Relaxed crystal structures

CaSeO3 (P21/c), relaxed in r2SCANh:
{"group": "P2_1/c", "cell": {"a": 6.379, "b": 6.783, "c": 8.175, "beta": 127.28}, "sites": [["Ca", "4e", 0.1503, 0.1291, 0.3752], ["Se", "4e", 0.3551, 0.663, 0.5983], ["O", "4e", 0.0875, 0.6847, 0.982], ["O", "4e", 0.2113, 0.0268, 0.9322], ["O", "4e", 0.3959, 0.5852, 0.8122]]}

Ca15Mg(SeO3)16 (P1), relaxed in r2SCANh:
{"group": "P1", "cell": {"a": 12.74, "b": 13.512, "c": 8.164, "alpha": 90.59, "beta": 127.33, "gamma": 89.35}, "sites": [["Mg", "1a", 0.0765, 0.0493, 0.4053], ["Ca", "1a", 0.5747, 0.062, 0.38], ["Ca", "1a", 0.0756, 0.5619, 0.3747], ["Ca", "1a", 0.576, 0.5633, 0.3756], ["Ca", "1a", 0.4244, 0.3143, 0.1213], ["Ca", "1a", 0.9227, 0.3134, 0.1198], ["Ca", "1a", 0.4239, 0.8145, 0.1272], ["Ca", "1a", 0.9258, 0.8184, 0.1305], ["Ca", "1a", 0.4264, 0.435, 0.6243], ["Ca", "1a", 0.9271, 0.434, 0.6229], ["Ca", "1a", 0.4209, 0.937, 0.625], ["Ca", "1a", 0.9256, 0.935, 0.6294], ["Ca", "1a", 0.0775, 0.187, 0.8761], ["Ca", "1a", 0.5737, 0.1856, 0.8722], ["Ca", "1a", 0.0755, 0.6861, 0.8788], ["Ca", "1a", 0.5764, 0.6859, 0.8757], ["Se", "1a", 0.1727, 0.3203, 0.5853], ["Se", "1a", 0.6774, 0.3296, 0.5968], ["Se", "1a", 0.1795, 0.8309, 0.6042], ["Se", "1a", 0.6763, 0.8309, 0.5973], ["Se", "1a", 0.3157, 0.0824, 0.9], ["Se", "1a", 0.8258, 0.0844, 0.9113], ["Se", "1a", 0.3213, 0.5813, 0.8997], ["Se", "1a", 0.8228, 0.5825, 0.9008], ["Se", "1a", 0.32, 0.169, 0.3978], ["Se", "1a", 0.8269, 0.166, 0.4], ["Se", "1a", 0.3228, 0.6689, 0.4034], ["Se", "1a", 0.8236, 0.6682, 0.4017], ["Se", "1a", 0.1803, 0.4194, 0.0966], ["Se", "1a", 0.6786, 0.4178, 0.0976], ["Se", "1a", 0.1744, 0.9226, 0.1086], ["Se", "1a", 0.6774, 0.919, 0.0994], ["O", "1a", 0.0466, 0.3441, 0.9831], ["O", "1a", 0.544, 0.3428, 0.982], ["O", "1a", 0.0422, 0.8447, 0.9885], ["O", "1a", 0.5453, 0.842, 0.9867], ["O", "1a", 0.454, 0.0909, 0.5195], ["O", "1a", 0.962, 0.0888, 0.5136], ["O", "1a", 0.4581, 0.5931, 0.522], ["O", "1a", 0.9574, 0.5909, 0.5168], ["O", "1a", 0.4484, 0.1577, 0.0019], ["O", "1a", 0.9417, 0.169, -0.0219], ["O", "1a", 0.4539, 0.6583, 0.0118], ["O", "1a", 0.9566, 0.6586, 0.0194], ["O", "1a", 0.0399, 0.3995, 0.4658], ["O", "1a", 0.5429, 0.4065, 0.4746], ["O", "1a", 0.0462, 0.9098, 0.4845], ["O", "1a", 0.5397, 0.9058, 0.4774], ["O", "1a", 0.1036, 0.0153, 0.9371], ["O", "1a", 0.6024, 0.0134, 0.9319], ["O", "1a", 0.1074, 0.514, 0.929], ["O", "1a", 0.6067, 0.5135, 0.933], ["O", "1a", 0.3933, 0.2643, 0.5645], ["O", "1a", 0.898, 0.2619, 0.5649], ["O", "1a", 0.3934, 0.7652, 0.5684], ["O", "1a", 0.8958, 0.7633, 0.57], ["O", "1a", 0.3949, 0.4876, 0.0689], ["O", "1a", 0.8939, 0.4871, 0.066], ["O", "1a", 0.3927, 0.9872, 0.0651], ["O", "1a", 0.916, 1.0022, 0.107], ["O", "1a", 0.0987, 0.2212, 0.4266], ["O", "1a", 0.6073, 0.2333, 0.4315], ["O", "1a", 0.106, 0.736, 0.4371], ["O", "1a", 0.6051, 0.7338, 0.435], ["O", "1a", 0.196, 0.2918, 0.8066], ["O", "1a", 0.6923, 0.2948, 0.8079], ["O", "1a", 0.1957, 0.7955, 0.8162], ["O", "1a", 0.699, 0.7964, 0.8155], ["O", "1a", 0.2821, 0.0409, 0.6756], ["O", "1a", 0.7988, 0.0297, 0.701], ["O", "1a", 0.2998, 0.5384, 0.6863], ["O", "1a", 0.8035, 0.5424, 0.6875], ["O", "1a", 0.3052, 0.2064, 0.1876], ["O", "1a", 0.7995, 0.2067, 0.1827], ["O", "1a", 0.3021, 0.707, 0.1889], ["O", "1a", 0.8035, 0.7084, 0.1889], ["O", "1a", 0.2022, 0.4601, 0.3114], ["O", "1a", 0.7007, 0.4572, 0.3135], ["O", "1a", 0.1905, 0.9638, 0.3193], ["O", "1a", 0.6995, 0.9579, 0.3154]]}

Ca15Sc(AsO3)(SeO3)15 (P1), relaxed in r2SCANh:
{"group": "P1", "cell": {"a": 12.709, "b": 13.516, "c": 8.153, "alpha": 90.25, "beta": 127.29, "gamma": 89.59}, "sites": [["Sc", "1a", 0.0614, 0.0599, 0.3526], ["Ca", "1a", 0.5823, 0.0632, 0.3891], ["Ca", "1a", 0.0749, 0.5626, 0.3748], ["Ca", "1a", 0.5755, 0.5649, 0.3739], ["Ca", "1a", 0.424, 0.3146, 0.1197], ["Ca", "1a", 0.9262, 0.3112, 0.1277], ["Ca", "1a", 0.425, 0.8171, 0.1256], ["Ca", "1a", 0.9236, 0.8149, 0.1277], ["Ca", "1a", 0.4263, 0.4364, 0.6249], ["Ca", "1a", 0.926, 0.4317, 0.6243], ["Ca", "1a", 0.4209, 0.9382, 0.6258], ["Ca", "1a", 0.9241, 0.9355, 0.6217], ["Ca", "1a", 0.0744, 0.1832, 0.8929], ["Ca", "1a", 0.5792, 0.1859, 0.8706], ["Ca", "1a", 0.0754, 0.685, 0.8756], ["Ca", "1a", 0.5738, 0.6861, 0.8722], ["Se", "1a", 0.1749, 0.3228, 0.5997], ["Se", "1a", 0.6788, 0.332, 0.593], ["Se", "1a", 0.1804, 0.8331, 0.6017], ["Se", "1a", 0.6779, 0.8318, 0.5995], ["Se", "1a", 0.3139, 0.0842, 0.8925], ["As", "1a", 0.8242, 0.0812, 0.9092], ["Se", "1a", 0.32, 0.582, 0.8995], ["Se", "1a", 0.8232, 0.5811, 0.9014], ["Se", "1a", 0.3222, 0.1704, 0.4017], ["Se", "1a", 0.8235, 0.1651, 0.3987], ["Se", "1a", 0.3211, 0.6698, 0.3987], ["Se", "1a", 0.8228, 0.6672, 0.4024], ["Se", "1a", 0.1784, 0.4177, 0.0988], ["Se", "1a", 0.6781, 0.4192, 0.0952], ["Se", "1a", 0.1754, 0.9212, 0.103], ["Se", "1a", 0.6738, 0.9177, 0.0961], ["O", "1a", 0.0437, 0.3421, 0.986], ["O", "1a", 0.5427, 0.3446, 0.9763], ["O", "1a", 0.0448, 0.8431, 0.9888], ["O", "1a", 0.5399, 0.8413, 0.9779], ["O", "1a", 0.4551, 0.0919, 0.5206], ["O", "1a", 0.9545, 0.0861, 0.4851], ["O", "1a", 0.4568, 0.5943, 0.5194], ["O", "1a", 0.9569, 0.59, 0.5181], ["O", "1a", 0.443, 0.1623, -0.0137], ["O", "1a", 0.9763, 0.1497, 0.0659], ["O", "1a", 0.4531, 0.6586, 0.0127], ["O", "1a", 0.9576, 0.6571, 0.0193], ["O", "1a", 0.0401, 0.3998, 0.471], ["O", "1a", 0.5441, 0.4083, 0.477], ["O", "1a", 0.0481, 0.913, 0.4783], ["O", "1a", 0.543, 0.9083, 0.4835], ["O", "1a", 0.1076, 0.0118, 0.9277], ["O", "1a", 0.5983, 0.0141, 0.9342], ["O", "1a", 0.1055, 0.5119, 0.9298], ["O", "1a", 0.606, 0.5158, 0.9321], ["O", "1a", 0.3962, 0.2663, 0.5645], ["O", "1a", 0.9003, 0.2544, 0.5787], ["O", "1a", 0.3908, 0.7665, 0.5613], ["O", "1a", 0.8959, 0.7628, 0.5682], ["O", "1a", 0.3928, 0.4879, 0.0686], ["O", "1a", 0.8948, 0.486, 0.068], ["O", "1a", 0.3951, 0.9907, 0.0622], ["O", "1a", 0.9026, 0.9859, 0.0976], ["O", "1a", 0.1042, 0.2231, 0.4427], ["O", "1a", 0.606, 0.2359, 0.4274], ["O", "1a", 0.1061, 0.7369, 0.439], ["O", "1a", 0.6056, 0.7369, 0.432], ["O", "1a", 0.1918, 0.2943, 0.8153], ["O", "1a", 0.7008, 0.2962, 0.8097], ["O", "1a", 0.1954, 0.7996, 0.8142], ["O", "1a", 0.6979, 0.793, 0.8134], ["O", "1a", 0.2784, 0.0418, 0.666], ["O", "1a", 0.8163, 0.0422, 0.699], ["O", "1a", 0.2992, 0.5398, 0.6863], ["O", "1a", 0.8034, 0.5416, 0.6874], ["O", "1a", 0.3038, 0.2058, 0.1873], ["O", "1a", 0.7953, 0.2162, 0.188], ["O", "1a", 0.3015, 0.7072, 0.1842], ["O", "1a", 0.8014, 0.7063, 0.1877], ["O", "1a", 0.2002, 0.4586, 0.3131], ["O", "1a", 0.6996, 0.4565, 0.312], ["O", "1a", 0.187, 0.9686, 0.3083], ["O", "1a", 0.6956, 0.953, 0.3136]]}

Ca15PbHfO3(SeO3)15 (P1), relaxed in PBEsol:
{"group": "P1", "cell": {"a": 12.68, "b": 13.477, "c": 8.181, "alpha": 90, "beta": 127.07, "gamma": 90.21}, "sites": [["Hf", "1a", 0.0605, 0.06, 0.3426], ["Ca", "1a", 0.581, 0.0644, 0.3686], ["Ca", "1a", 0.0758, 0.5616, 0.3785], ["Ca", "1a", 0.576, 0.564, 0.3767], ["Ca", "1a", 0.4207, 0.3141, 0.1235], ["Ca", "1a", 0.9341, 0.3107, 0.1404], ["Ca", "1a", 0.4298, 0.8146, 0.1263], ["Ca", "1a", 0.9285, 0.8104, 0.1349], ["Ca", "1a", 0.4239, 0.4376, 0.6223], ["Ca", "1a", 0.9254, 0.4325, 0.6227], ["Ca", "1a", 0.4217, 0.9399, 0.6211], ["Ca", "1a", 0.9224, 0.9401, 0.609], ["Ca", "1a", 0.0569, 0.1806, 0.885], ["Ca", "1a", 0.5671, 0.192, 0.8719], ["Ca", "1a", 0.075, 0.6848, 0.8759], ["Ca", "1a", 0.5726, 0.6862, 0.8689], ["Se", "1a", 0.1792, 0.3258, 0.6122], ["Se", "1a", 0.6796, 0.3311, 0.5899], ["Se", "1a", 0.1889, 0.8307, 0.6111], ["Se", "1a", 0.6827, 0.8334, 0.601], ["Se", "1a", 0.3083, 0.0825, 0.8901], ["Pb", "1a", 0.7905, 0.0838, 0.8725], ["Se", "1a", 0.3219, 0.5812, 0.9058], ["Se", "1a", 0.824, 0.5793, 0.9077], ["Se", "1a", 0.3187, 0.1696, 0.4011], ["Se", "1a", 0.8196, 0.1642, 0.39], ["Se", "1a", 0.3209, 0.6694, 0.3984], ["Se", "1a", 0.8217, 0.668, 0.4068], ["Se", "1a", 0.1745, 0.4166, 0.0925], ["Se", "1a", 0.6766, 0.4198, 0.0927], ["Se", "1a", 0.176, 0.9196, 0.0996], ["Se", "1a", 0.6695, 0.9162, 0.0836], ["O", "1a", 0.033, 0.3439, 0.9722], ["O", "1a", 0.536, 0.3462, 0.973], ["O", "1a", 0.0446, 0.8403, 0.9902], ["O", "1a", 0.5306, 0.8408, 0.9571], ["O", "1a", 0.4556, 0.0935, 0.5153], ["O", "1a", 0.9553, 0.0865, 0.4686], ["O", "1a", 0.4587, 0.594, 0.5209], ["O", "1a", 0.9578, 0.5912, 0.5194], ["O", "1a", 0.4425, 0.1611, 0.9968], ["O", "1a", 0.9971, 0.1508, 0.1025], ["O", "1a", 0.4604, 0.6565, 0.0228], ["O", "1a", 0.9634, 0.6541, 0.0286], ["O", "1a", 0.0419, 0.4023, 0.4775], ["O", "1a", 0.5435, 0.4073, 0.48], ["O", "1a", 0.0586, 0.9126, 0.4997], ["O", "1a", 0.5485, 0.9124, 0.4895], ["O", "1a", 0.1067, 0.0113, 0.9247], ["O", "1a", 0.5943, 0.0176, 0.9298], ["O", "1a", 0.1058, 0.5131, 0.9244], ["O", "1a", 0.6056, 0.5166, 0.9254], ["O", "1a", 0.3926, 0.2675, 0.5665], ["O", "1a", 0.8982, 0.2562, 0.5677], ["O", "1a", 0.3923, 0.7678, 0.5613], ["O", "1a", 0.8972, 0.7643, 0.5758], ["O", "1a", 0.3929, 0.4857, 0.0759], ["O", "1a", 0.8932, 0.4834, 0.0767], ["O", "1a", 0.3891, 0.9863, 0.0556], ["O", "1a", 0.9145, 0.9758, 0.1287], ["O", "1a", 0.1103, 0.2253, 0.4531], ["O", "1a", 0.6035, 0.236, 0.4166], ["O", "1a", 0.1099, 0.7357, 0.4401], ["O", "1a", 0.6077, 0.738, 0.4298], ["O", "1a", 0.192, 0.2938, 0.8248], ["O", "1a", 0.7056, 0.2894, 0.8092], ["O", "1a", 0.2057, 0.7912, 0.8243], ["O", "1a", 0.7037, 0.7912, 0.816], ["O", "1a", 0.2771, 0.0444, 0.6606], ["O", "1a", 0.8229, 0.0637, 0.6445], ["O", "1a", 0.2997, 0.5393, 0.6889], ["O", "1a", 0.8021, 0.5389, 0.6903], ["O", "1a", 0.2928, 0.2083, 0.181], ["O", "1a", 0.7913, 0.2186, 0.1753], ["O", "1a", 0.301, 0.7076, 0.1822], ["O", "1a", 0.7965, 0.7101, 0.188], ["O", "1a", 0.1976, 0.4582, 0.3103], ["O", "1a", 0.7002, 0.4597, 0.3118], ["O", "1a", 0.1911, 0.9688, 0.3122], ["O", "1a", 0.6905, 0.946, 0.3038]]}

Ca15ScSbO3(SeO3)15 (P1), relaxed in r2SCANh:
{"group": "P1", "cell": {"a": 12.734, "b": 13.532, "c": 8.188, "alpha": 90.09, "beta": 127.35, "gamma": 89.79}, "sites": [["Sc", "1a", 0.0635, 0.0591, 0.3535], ["Ca", "1a", 0.579, 0.0631, 0.3771], ["Ca", "1a", 0.0754, 0.5628, 0.3771], ["Ca", "1a", 0.5756, 0.5647, 0.375], ["Ca", "1a", 0.4232, 0.3148, 0.1228], ["Ca", "1a", 0.9303, 0.313, 0.1346], ["Ca", "1a", 0.4255, 0.8159, 0.1253], ["Ca", "1a", 0.9251, 0.8131, 0.13], ["Ca", "1a", 0.425, 0.4365, 0.6242], ["Ca", "1a", 0.9258, 0.4318, 0.6249], ["Ca", "1a", 0.4202, 0.9379, 0.6225], ["Ca", "1a", 0.9234, 0.9358, 0.6158], ["Ca", "1a", 0.0734, 0.1841, 0.8939], ["Ca", "1a", 0.5724, 0.1884, 0.8716], ["Ca", "1a", 0.0755, 0.6854, 0.8762], ["Ca", "1a", 0.5733, 0.6856, 0.8707], ["Se", "1a", 0.1765, 0.324, 0.6051], ["Se", "1a", 0.6784, 0.3319, 0.594], ["Se", "1a", 0.1829, 0.8319, 0.6057], ["Se", "1a", 0.6781, 0.8317, 0.5992], ["Se", "1a", 0.3123, 0.0831, 0.8907], ["Sb", "1a", 0.8119, 0.083, 0.8985], ["Se", "1a", 0.3211, 0.5815, 0.9009], ["Se", "1a", 0.8236, 0.5806, 0.9028], ["Se", "1a", 0.321, 0.1701, 0.4012], ["Se", "1a", 0.8232, 0.1647, 0.3956], ["Se", "1a", 0.321, 0.6695, 0.3977], ["Se", "1a", 0.8226, 0.6672, 0.4027], ["Se", "1a", 0.1771, 0.4185, 0.0983], ["Se", "1a", 0.6771, 0.4194, 0.0959], ["Se", "1a", 0.1746, 0.9212, 0.102], ["Se", "1a", 0.6708, 0.916, 0.0914], ["O", "1a", 0.0415, 0.3437, 0.9822], ["O", "1a", 0.5414, 0.3448, 0.9778], ["O", "1a", 0.045, 0.8424, 0.9897], ["O", "1a", 0.536, 0.8405, 0.97], ["O", "1a", 0.4537, 0.0922, 0.5175], ["O", "1a", 0.9532, 0.0858, 0.4791], ["O", "1a", 0.456, 0.5936, 0.5184], ["O", "1a", 0.956, 0.5898, 0.5171], ["O", "1a", 0.4434, 0.1609, 0.9937], ["O", "1a", 0.9826, 0.1529, 0.0763], ["O", "1a", 0.4546, 0.6577, 0.015], ["O", "1a", 0.958, 0.6565, 0.02], ["O", "1a", 0.0419, 0.401, 0.476], ["O", "1a", 0.544, 0.408, 0.4787], ["O", "1a", 0.0533, 0.913, 0.4882], ["O", "1a", 0.5443, 0.909, 0.4843], ["O", "1a", 0.1051, 0.0122, 0.9277], ["O", "1a", 0.5968, 0.0141, 0.9333], ["O", "1a", 0.1057, 0.513, 0.9306], ["O", "1a", 0.6052, 0.5153, 0.9317], ["O", "1a", 0.3946, 0.266, 0.5645], ["O", "1a", 0.9, 0.2535, 0.5759], ["O", "1a", 0.3913, 0.766, 0.5596], ["O", "1a", 0.8965, 0.7625, 0.568], ["O", "1a", 0.3932, 0.4873, 0.0694], ["O", "1a", 0.8949, 0.4861, 0.0705], ["O", "1a", 0.3914, 0.9886, 0.0574], ["O", "1a", 0.9078, 0.9815, 0.1098], ["O", "1a", 0.1066, 0.2247, 0.4493], ["O", "1a", 0.6055, 0.236, 0.429], ["O", "1a", 0.1068, 0.7369, 0.4407], ["O", "1a", 0.6052, 0.7368, 0.4325], ["O", "1a", 0.1927, 0.2949, 0.8193], ["O", "1a", 0.7015, 0.2961, 0.8111], ["O", "1a", 0.1982, 0.7967, 0.8168], ["O", "1a", 0.6982, 0.793, 0.8127], ["O", "1a", 0.2811, 0.0434, 0.667], ["O", "1a", 0.8122, 0.0436, 0.674], ["O", "1a", 0.3003, 0.5402, 0.688], ["O", "1a", 0.8035, 0.5408, 0.6896], ["O", "1a", 0.3017, 0.2068, 0.1875], ["O", "1a", 0.7949, 0.2166, 0.1851], ["O", "1a", 0.3018, 0.7067, 0.1843], ["O", "1a", 0.8003, 0.7063, 0.1879], ["O", "1a", 0.198, 0.4581, 0.312], ["O", "1a", 0.6989, 0.4569, 0.3117], ["O", "1a", 0.1882, 0.9676, 0.3089], ["O", "1a", 0.6916, 0.9492, 0.3073]]}

Ca15Sc(BO3)(SeO3)15 (P1), relaxed in r2SCANh:
{"group": "P1", "cell": {"a": 12.727, "b": 13.469, "c": 8.114, "alpha": 90.39, "beta": 127.28, "gamma": 89.7}, "sites": [["Sc", "1a", 0.0581, 0.0589, 0.3492], ["Ca", "1a", 0.5955, 0.0633, 0.4206], ["Ca", "1a", 0.0731, 0.5611, 0.3712], ["Ca", "1a", 0.5767, 0.5649, 0.3767], ["Ca", "1a", 0.4217, 0.3151, 0.116], ["Ca", "1a", 0.9223, 0.302, 0.1161], ["Ca", "1a", 0.4265, 0.8195, 0.127], ["Ca", "1a", 0.924, 0.8158, 0.1272], ["Ca", "1a", 0.425, 0.4374, 0.6243], ["Ca", "1a", 0.9255, 0.4313, 0.6213], ["Ca", "1a", 0.422, 0.9391, 0.6307], ["Ca", "1a", 0.9221, 0.9359, 0.6266], ["Ca", "1a", 0.0732, 0.1822, 0.8864], ["Ca", "1a", 0.5731, 0.1874, 0.8692], ["Ca", "1a", 0.0759, 0.6839, 0.876], ["Ca", "1a", 0.5749, 0.6874, 0.8745], ["Se", "1a", 0.1711, 0.3217, 0.5924], ["Se", "1a", 0.6793, 0.3289, 0.5931], ["Se", "1a", 0.1783, 0.8337, 0.5995], ["Se", "1a", 0.6791, 0.8322, 0.6027], ["Se", "1a", 0.3142, 0.0843, 0.8958], ["B", "1a", 0.8946, 0.0573, 0.9454], ["Se", "1a", 0.3198, 0.5831, 0.9004], ["Se", "1a", 0.8234, 0.5792, 0.9008], ["Se", "1a", 0.3208, 0.1701, 0.3997], ["Se", "1a", 0.8216, 0.1642, 0.396], ["Se", "1a", 0.3217, 0.6703, 0.3999], ["Se", "1a", 0.8225, 0.6673, 0.4026], ["Se", "1a", 0.1782, 0.4162, 0.0976], ["Se", "1a", 0.6776, 0.4191, 0.0939], ["Se", "1a", 0.1779, 0.9197, 0.1054], ["Se", "1a", 0.6783, 0.9222, 0.1004], ["O", "1a", 0.0442, 0.3396, 0.9863], ["O", "1a", 0.5405, 0.3459, 0.9722], ["O", "1a", 0.0474, 0.8411, 0.9916], ["O", "1a", 0.5442, 0.8454, 0.9812], ["O", "1a", 0.456, 0.0936, 0.5246], ["O", "1a", 0.9526, 0.0847, 0.4857], ["O", "1a", 0.4574, 0.595, 0.5207], ["O", "1a", 0.9564, 0.5902, 0.5164], ["O", "1a", 0.437, 0.1663, 0.9747], ["O", "1a", 0.977, 0.1391, 0.0579], ["O", "1a", 0.4524, 0.6603, 0.0109], ["O", "1a", 0.959, 0.6548, 0.0232], ["O", "1a", 0.0367, 0.3982, 0.4633], ["O", "1a", 0.5475, 0.4072, 0.4855], ["O", "1a", 0.0437, 0.9119, 0.4728], ["O", "1a", 0.5441, 0.9078, 0.4888], ["O", "1a", 0.1079, 0.0103, 0.9284], ["O", "1a", 0.6046, 0.0181, 0.9368], ["O", "1a", 0.1053, 0.5101, 0.9272], ["O", "1a", 0.6073, 0.5169, 0.9334], ["O", "1a", 0.3922, 0.2679, 0.5603], ["O", "1a", 0.8992, 0.2555, 0.5728], ["O", "1a", 0.3913, 0.7673, 0.5646], ["O", "1a", 0.8957, 0.7628, 0.5717], ["O", "1a", 0.3932, 0.4892, 0.0712], ["O", "1a", 0.8926, 0.4816, 0.0619], ["O", "1a", 0.4014, 0.9941, 0.0723], ["O", "1a", 0.9056, 0.9879, 0.081], ["O", "1a", 0.1, 0.2206, 0.4353], ["O", "1a", 0.6046, 0.2365, 0.4163], ["O", "1a", 0.1057, 0.7359, 0.4388], ["O", "1a", 0.607, 0.7377, 0.4313], ["O", "1a", 0.1887, 0.2943, 0.8099], ["O", "1a", 0.7003, 0.2835, 0.8042], ["O", "1a", 0.195, 0.8013, 0.8148], ["O", "1a", 0.7002, 0.7909, 0.8162], ["O", "1a", 0.2774, 0.0392, 0.6686], ["O", "1a", 0.8229, 0.0465, 0.7368], ["O", "1a", 0.2974, 0.539, 0.686], ["O", "1a", 0.8041, 0.5422, 0.6846], ["O", "1a", 0.3025, 0.2054, 0.1847], ["O", "1a", 0.7922, 0.2113, 0.181], ["O", "1a", 0.3026, 0.7083, 0.1854], ["O", "1a", 0.8012, 0.7082, 0.1883], ["O", "1a", 0.2006, 0.4591, 0.3123], ["O", "1a", 0.6994, 0.4556, 0.3122], ["O", "1a", 0.1892, 0.9673, 0.311], ["O", "1a", 0.6988, 0.9569, 0.3193]]}

Ca15Ga(BO3)(SeO3)15 (P1), relaxed in r2SCANh:
{"group": "P1", "cell": {"a": 12.788, "b": 13.448, "c": 8.149, "alpha": 90.86, "beta": 127.7, "gamma": 89.33}, "sites": [["Ga", "1a", 0.0607, 0.0568, 0.4145], ["Ca", "1a", 0.6012, 0.0607, 0.4433], ["Ca", "1a", 0.0731, 0.5623, 0.3688], ["Ca", "1a", 0.5763, 0.5637, 0.3754], ["Ca", "1a", 0.4207, 0.3155, 0.1148], ["Ca", "1a", 0.915, 0.302, 0.102], ["Ca", "1a", 0.4254, 0.8175, 0.1281], ["Ca", "1a", 0.9277, 0.8266, 0.1287], ["Ca", "1a", 0.4262, 0.4367, 0.6235], ["Ca", "1a", 0.9272, 0.4351, 0.6218], ["Ca", "1a", 0.4228, 0.9363, 0.6311], ["Ca", "1a", 0.9199, 0.9351, 0.6475], ["Ca", "1a", 0.0726, 0.1874, 0.8835], ["Ca", "1a", 0.5687, 0.1871, 0.8668], ["Ca", "1a", 0.076, 0.6858, 0.8788], ["Ca", "1a", 0.5796, 0.6873, 0.8807], ["Se", "1a", 0.1638, 0.3138, 0.5785], ["Se", "1a", 0.6753, 0.3283, 0.5936], ["Se", "1a", 0.1792, 0.8351, 0.6038], ["Se", "1a", 0.677, 0.8307, 0.6017], ["Se", "1a", 0.3061, 0.0868, 0.8945], ["B", "1a", 0.8962, 0.0697, 0.9545], ["Se", "1a", 0.3199, 0.5827, 0.8982], ["Se", "1a", 0.8229, 0.5826, 0.8991], ["Se", "1a", 0.3176, 0.1692, 0.3939], ["Se", "1a", 0.8212, 0.1674, 0.3989], ["Se", "1a", 0.3238, 0.67, 0.4053], ["Se", "1a", 0.8245, 0.6696, 0.3995], ["Se", "1a", 0.1803, 0.4199, 0.0975], ["Se", "1a", 0.6784, 0.4182, 0.0966], ["Se", "1a", 0.1824, 0.9185, 0.1071], ["Se", "1a", 0.6797, 0.9249, 0.1087], ["O", "1a", 0.0456, 0.3455, 0.9845], ["O", "1a", 0.5414, 0.3449, 0.9776], ["O", "1a", 0.046, 0.8434, 0.9882], ["O", "1a", 0.551, 0.844, 0.996], ["O", "1a", 0.4542, 0.0928, 0.5274], ["O", "1a", 0.9589, 0.087, 0.5166], ["O", "1a", 0.4586, 0.5937, 0.5226], ["O", "1a", 0.9585, 0.5919, 0.5157], ["O", "1a", 0.4252, 0.1671, 0.9553], ["O", "1a", 0.9387, 0.1637, -0.0294], ["O", "1a", 0.4532, 0.6596, 0.0103], ["O", "1a", 0.9579, 0.6584, 0.0222], ["O", "1a", 0.0338, 0.3941, 0.4518], ["O", "1a", 0.5419, 0.4061, 0.4712], ["O", "1a", 0.043, 0.9142, 0.485], ["O", "1a", 0.5393, 0.9052, 0.4818], ["O", "1a", 0.1081, 0.0151, 0.9433], ["O", "1a", 0.6004, 0.0181, 0.9391], ["O", "1a", 0.1084, 0.5142, 0.9278], ["O", "1a", 0.6081, 0.5154, 0.9346], ["O", "1a", 0.3872, 0.2673, 0.5561], ["O", "1a", 0.8964, 0.263, 0.5634], ["O", "1a", 0.396, 0.7653, 0.5765], ["O", "1a", 0.8957, 0.764, 0.5729], ["O", "1a", 0.3932, 0.4888, 0.0683], ["O", "1a", 0.8912, 0.4851, 0.0602], ["O", "1a", 0.3961, 0.9929, 0.054], ["O", "1a", 0.941, 1.0181, 0.1383], ["O", "1a", 0.0846, 0.2106, 0.4203], ["O", "1a", 0.6051, 0.2329, 0.4208], ["O", "1a", 0.1048, 0.7409, 0.4331], ["O", "1a", 0.6047, 0.7337, 0.436], ["O", "1a", 0.1856, 0.2934, 0.8007], ["O", "1a", 0.6856, 0.2905, 0.799], ["O", "1a", 0.1965, 0.797, 0.8149], ["O", "1a", 0.7011, 0.7966, 0.8206], ["O", "1a", 0.2516, 0.0442, 0.6486], ["O", "1a", 0.8131, 0.022, 0.7646], ["O", "1a", 0.2965, 0.5372, 0.6839], ["O", "1a", 0.804, 0.5436, 0.6842], ["O", "1a", 0.3052, 0.2055, 0.1853], ["O", "1a", 0.7909, 0.205, 0.1797], ["O", "1a", 0.3035, 0.7095, 0.1914], ["O", "1a", 0.8069, 0.7123, 0.1906], ["O", "1a", 0.2036, 0.4633, 0.3123], ["O", "1a", 0.7015, 0.4571, 0.3144], ["O", "1a", 0.207, 0.9536, 0.3259], ["O", "1a", 0.7008, 0.9618, 0.3269]]}
